Relaxed structures: Mg4IrCu

In Mg4IrCu, a fraction x of the Cu atoms was replaced by Mn. Every composition used one cell of 12 atoms with 2 of these sites, and the atoms and the lattice relaxed.

Mg4IrCu (I422), relaxed in r2SCAN-L (VASP):
{"group": "I422", "cell": {"a": 6.319, "c": 5.384}, "sites": [["Cu", "2b", 0, 0, 0.5], ["Ir", "2a", 0, 0, 0], ["Mg", "8j", 0.1774, 0.3226, 0.75]]}

Mg4IrCu (I422), relaxed in MS-B86bl (VASP):
{"group": "I422", "cell": {"a": 6.4, "c": 5.351}, "sites": [["Cu", "2b", 0, 0, 0.5], ["Ir", "2a", 0, 0, 0], ["Mg", "8j", 0.1759, 0.3241, 0.75]]}

Mg8Ir2MnCu (P422), spin-polarized, not the ground state, relaxed in PBEsol (our DFT code):
{"group": "P422", "cell": {"a": 6.447, "c": 5.273}, "sites": [["Cu", "1c", 0.5, 0.5, 0], ["Ir", "1a", 0, 0, 0], ["Ir", "1d", 0.5, 0.5, 0.5], ["Mg", "8p", 0.1774, 0.3311, 0.7515], ["Mn", "1b", 0, 0, 0.5]]}

Mg8Ir2MnCu (P422), spin-polarized, not the ground state, relaxed in MS-B86bl (VASP):
{"group": "P422", "cell": {"a": 6.531, "c": 5.306}, "sites": [["Cu", "1c", 0.5, 0.5, 0], ["Ir", "1a", 0, 0, 0], ["Ir", "1d", 0.5, 0.5, 0.5], ["Mg", "8p", 0.1783, 0.3342, 0.754], ["Mn", "1b", 0, 0, 0.5]]}

Mg8Ir2MnCu (P422), spin-polarized, not the ground state, relaxed in HSE06 (our DFT code):
{"group": "P422", "cell": {"a": 6.494, "c": 5.366}, "sites": [["Cu", "1c", 0.5, 0.5, 0], ["Ir", "1a", 0, 0, 0], ["Ir", "1d", 0.5, 0.5, 0.5], ["Mg", "8p", 0.1818, "1/3", 0.7552], ["Mn", "1b", 0, 0, 0.5]]}

Mg4IrMn (I422), spin-polarized, relaxed in r2SCAN (our DFT code):
{"group": "I422", "cell": {"a": 6.606, "c": 5.267}, "sites": [["Ir", "2a", 0, 0, 0], ["Mg", "8j", 0.1688, 0.3312, 0.75], ["Mn", "2b", 0, 0, 0.5]]}

Mg4IrMn (I422), spin-polarized, relaxed in PBEsol (our DFT code):
{"group": "I422", "cell": {"a": 6.54, "c": 5.237}, "sites": [["Ir", "2a", 0, 0, 0], ["Mg", "8j", 0.1697, 0.3303, 0.75], ["Mn", "2b", 0, 0, 0.5]]}
